Relaxed structures: Fm-3m NbC(100) on Pm-3m ErMg(110)

6 cells of NbC(100) on 3 of ErMg(110), with [011] along [1-11]; the film is strained by +2.6% and −3.3% in the plane and +0.3% along its normal. The learned potential PET-MAD placed the film on the substrate, for up to three pairs of terminations. DFT then relaxed up to 6 Å on each side of the interface, with the rest of the substrate held and the rest of the film rigid, and the same atoms of each slab alone.

The interface (36 C, 15 Er, 15 Mg and 36 Nb atoms), relaxed in r2SCAN+rVV10:
102
Lattice="3.7485 5.3012 0 -7.497 5.3012 0 0 0 38.4" pbc="T T F"
Mg -1.876 2.641 6.951
Mg -5.624 7.942 6.951
Mg -1.876 7.942 6.951
Er -3.749 5.29 7.105
Er -0.001 5.29 7.105
Er -3.749 10.592 7.105
Er -0.005 2.649 9.64
Er -3.753 7.95 9.64
Er -0.005 7.95 9.64
Mg -5.622 5.301 9.724
Mg -1.874 5.301 9.724
Mg 1.875 5.301 9.724
Er 0 0 12.374
Mg -1.874 2.651 12.374
Mg 1.874 2.651 12.374
Er -3.749 5.301 12.374
Er 0 5.301 12.374
Mg -1.874 7.952 12.374
Mg 1.872 5.309 14.892
Er 0 2.656 14.99
Er -3.7 2.758 15.053
Mg -5.741 5.269 15.055
Mg -1.756 5.344 15.05
Er -3.798 7.856 15.053
Er 3.446 4.874 17.632
Er -3.744 5.316 17.634
Er 0.287 5.737 17.632
Mg 1.522 2.31 17.764
Mg -1.536 2.998 17.754
Mg -1.87 7.967 17.842
C 1.251 1.794 19.999
C -1.25 3.542 19.988
C 3.146 4.451 20
C -3.748 5.318 20.014
C 0.603 6.184 19.998
C -1.874 7.969 20.098
Nb -0.924 1.365 20.244
Nb -3.441 3.079 20.219
Nb 0.924 3.969 20.245
Nb -5.911 4.871 20.236
Nb -1.586 5.767 20.238
Nb -4.056 7.557 20.219
C -0.939 1.341 22.342
C -3.436 3.105 22.334
C 0.939 3.994 22.343
C -5.934 4.876 22.339
C -1.562 5.761 22.34
C -4.06 7.531 22.334
Nb 1.255 1.776 22.373
Nb -1.256 3.558 22.373
Nb 3.124 4.44 22.358
Nb -3.749 5.318 22.362
Nb 0.624 6.196 22.358
Nb -1.873 7.969 22.375
Nb -0.94 1.343 24.558
C 1.25 1.784 24.602
Nb -3.437 3.11 24.562
C -1.25 3.549 24.601
Nb 0.941 3.992 24.558
C 3.125 4.437 24.6
Nb -5.93 4.877 24.563
C -3.75 5.319 24.603
Nb -1.566 5.762 24.562
C 0.621 6.2 24.599
Nb -4.062 7.524 24.563
C -1.873 7.968 24.61
C -0.937 1.342 26.824
Nb 1.25 1.784 26.824
C -3.436 3.109 26.824
Nb -1.249 3.551 26.824
C 0.937 3.993 26.824
Nb 3.124 4.435 26.824
C -5.935 4.877 26.824
Nb -3.748 5.318 26.824
C -1.562 5.76 26.824
Nb 0.625 6.202 26.824
C -4.061 7.527 26.824
Nb -1.874 7.969 26.824
Nb -0.938 1.343 29.024
Nb -3.437 3.11 29.024
Nb 0.937 3.994 29.024
Nb -5.936 4.877 29.024
Nb -1.562 5.761 29.024
Nb -4.061 7.528 29.024
C 1.249 1.784 29.079
C -1.25 3.551 29.079
C 3.123 4.434 29.079
C -3.749 5.318 29.079
C 0.624 6.202 29.079
C -1.875 7.969 29.079
Nb 1.249 1.785 31.147
Nb -1.25 3.552 31.147
Nb 3.123 4.436 31.147
Nb -3.749 5.319 31.147
Nb 0.624 6.203 31.147
Nb -1.875 7.97 31.147
C -0.937 1.342 31.363
C -3.436 3.109 31.363
C 0.937 3.992 31.363
C -5.935 4.876 31.363
C -1.562 5.759 31.363
C -4.061 7.526 31.363

The strained slab of Fm-3m NbC(100) alone (36 C and 36 Nb atoms), relaxed in r2SCAN+rVV10:
72
Lattice="3.7485 5.3012 0 -7.497 5.3012 0 0 0 25.6" pbc="T T F"
C 1.252 1.786 7.161
C -1.247 3.553 7.161
C 3.127 4.437 7.161
C -3.746 5.32 7.161
C 0.628 6.204 7.161
C -1.871 7.971 7.161
Nb -0.934 1.344 7.346
Nb -3.433 3.111 7.346
Nb 0.94 3.995 7.346
Nb -5.932 4.878 7.346
Nb -1.559 5.762 7.346
Nb -4.058 7.529 7.346
C -0.934 1.344 9.414
C -3.433 3.111 9.414
C 0.94 3.995 9.414
C -5.932 4.878 9.414
C -1.559 5.762 9.414
C -4.058 7.529 9.414
Nb 1.253 1.785 9.496
Nb -1.246 3.552 9.496
Nb 3.127 4.436 9.496
Nb -3.745 5.319 9.496
Nb 0.628 6.203 9.496
Nb -1.871 7.97 9.496
Nb -0.931 1.342 11.653
C 1.256 1.784 11.715
Nb -3.43 3.109 11.653
C -1.243 3.551 11.715
Nb 0.944 3.993 11.653
C 3.13 4.435 11.715
Nb -5.929 4.876 11.653
C -3.742 5.319 11.715
Nb -1.555 5.76 11.653
C 0.631 6.202 11.715
Nb -4.054 7.527 11.653
C -1.868 7.969 11.715
C -0.934 1.344 13.927
Nb 1.253 1.786 13.927
C -3.433 3.111 13.927
Nb -1.246 3.553 13.927
C 0.941 3.995 13.927
Nb 3.127 4.436 13.927
C -5.932 4.878 13.927
Nb -3.745 5.32 13.927
C -1.558 5.762 13.927
Nb 0.628 6.204 13.927
C -4.058 7.529 13.927
Nb -1.871 7.971 13.927
Nb -0.934 1.345 16.127
Nb -3.433 3.112 16.127
Nb 0.94 3.995 16.127
Nb -5.932 4.879 16.127
Nb -1.559 5.763 16.127
Nb -4.058 7.53 16.127
C 1.252 1.786 16.182
C -1.247 3.553 16.182
C 3.127 4.436 16.182
C -3.746 5.32 16.182
C 0.627 6.203 16.182
C -1.871 7.97 16.182
Nb 1.252 1.787 18.251
Nb -1.247 3.554 18.251
Nb 3.126 4.438 18.251
Nb -3.746 5.321 18.251
Nb 0.627 6.205 18.251
Nb -1.872 7.972 18.251
C -0.934 1.343 18.466
C -3.433 3.11 18.466
C 0.94 3.994 18.466
C -5.932 4.877 18.466
C -1.559 5.761 18.466
C -4.058 7.528 18.466
